Relaxed point defects in Ta2Sc4C5 (P2/m)

Each is one defect in a periodic cell, named by the atoms that it adds and removes. Nearby atoms may have rearranged, and its site needn't be the most stable one. Unless it was free, the lattice is the bulk crystal's, which may come from another functional.

O in place of one C atom (C29OSc24Ta12, net moment 1.9 μB), relaxed in r2SCAN:
66
Lattice="-5.5155 0 -8.0434 5.6098 0 -8.0702 -5.5626 -9.645 0.0134" pbc="T T T"
Ta 0.095 0 -16.108
C -3.602 -6.435 -14.831
C -0.833 -1.595 -14.845
Sc -4.591 -8.025 -13.465
Sc -1.698 -3.209 -13.549
C -5.492 -6.474 -12.072
C 0.071 -3.171 -12.085
O 0.071 0 -12.085
Sc -6.393 -8.025 -10.678
Sc -6.369 -4.826 -10.675
Sc -0.807 -4.819 -10.689
Sc -0.831 -1.62 -10.692
Sc -3.723 -6.436 -10.608
Sc -3.735 -3.195 -10.604
Sc 1.839 -3.209 -10.621
Sc 1.846 0 -10.625
C -4.589 -8.05 -9.312
C -7.382 -6.435 -9.313
C -1.811 -6.429 -9.314
C -4.582 -4.82 -9.291
C 0.981 -4.825 -9.305
C -1.819 -3.21 -9.326
C -4.588 -1.606 -9.284
C 0.974 -1.595 -9.326
C -1.811 0 -9.331
C 3.735 0 -9.337
Ta -2.734 -8.04 -8.05
Ta 0.043 -6.43 -8.059
Ta -2.734 -4.82 -8.05
Ta 0.051 -3.215 -8.054
Ta -2.734 -1.608 -8.05
Ta 2.828 -1.605 -8.063
Ta 0.047 0 -8.062
Ta -8.297 -8.037 -8.037
Ta -5.512 -6.43 -8.041
Ta -8.297 -4.825 -8.037
Ta -5.519 -3.215 -8.046
C -6.443 -8.039 -6.803
C -0.88 -8.05 -6.788
C -3.657 -6.429 -6.786
C -6.449 -4.825 -6.796
C -0.887 -4.82 -6.809
C -3.649 -3.21 -6.774
C 1.906 -3.216 -6.799
C -0.88 -1.606 -6.816
C -3.657 0 -6.769
C 1.922 0 -6.79
Sc -7.296 -6.45 -5.483
Sc -1.745 -6.436 -5.493
Sc -1.734 -3.195 -5.496
Sc -1.731 0 -5.482
Sc 3.811 0 -5.502
Sc -4.634 -8.039 -5.398
Sc -4.661 -4.819 -5.411
Sc 0.901 -4.826 -5.425
Sc -4.638 -1.62 -5.408
Sc 0.929 -1.606 -5.411
C -5.539 -6.414 -4.015
C 0.024 -3.231 -4.028
C 0.024 0 -4.028
Sc -6.444 -8.039 -2.632
Sc -0.881 -1.606 -2.646
Sc 1.778 0 -2.575
Sc -3.782 -6.45 -2.547
C -1.859 -3.216 -1.258
C -4.636 -8.039 -1.227
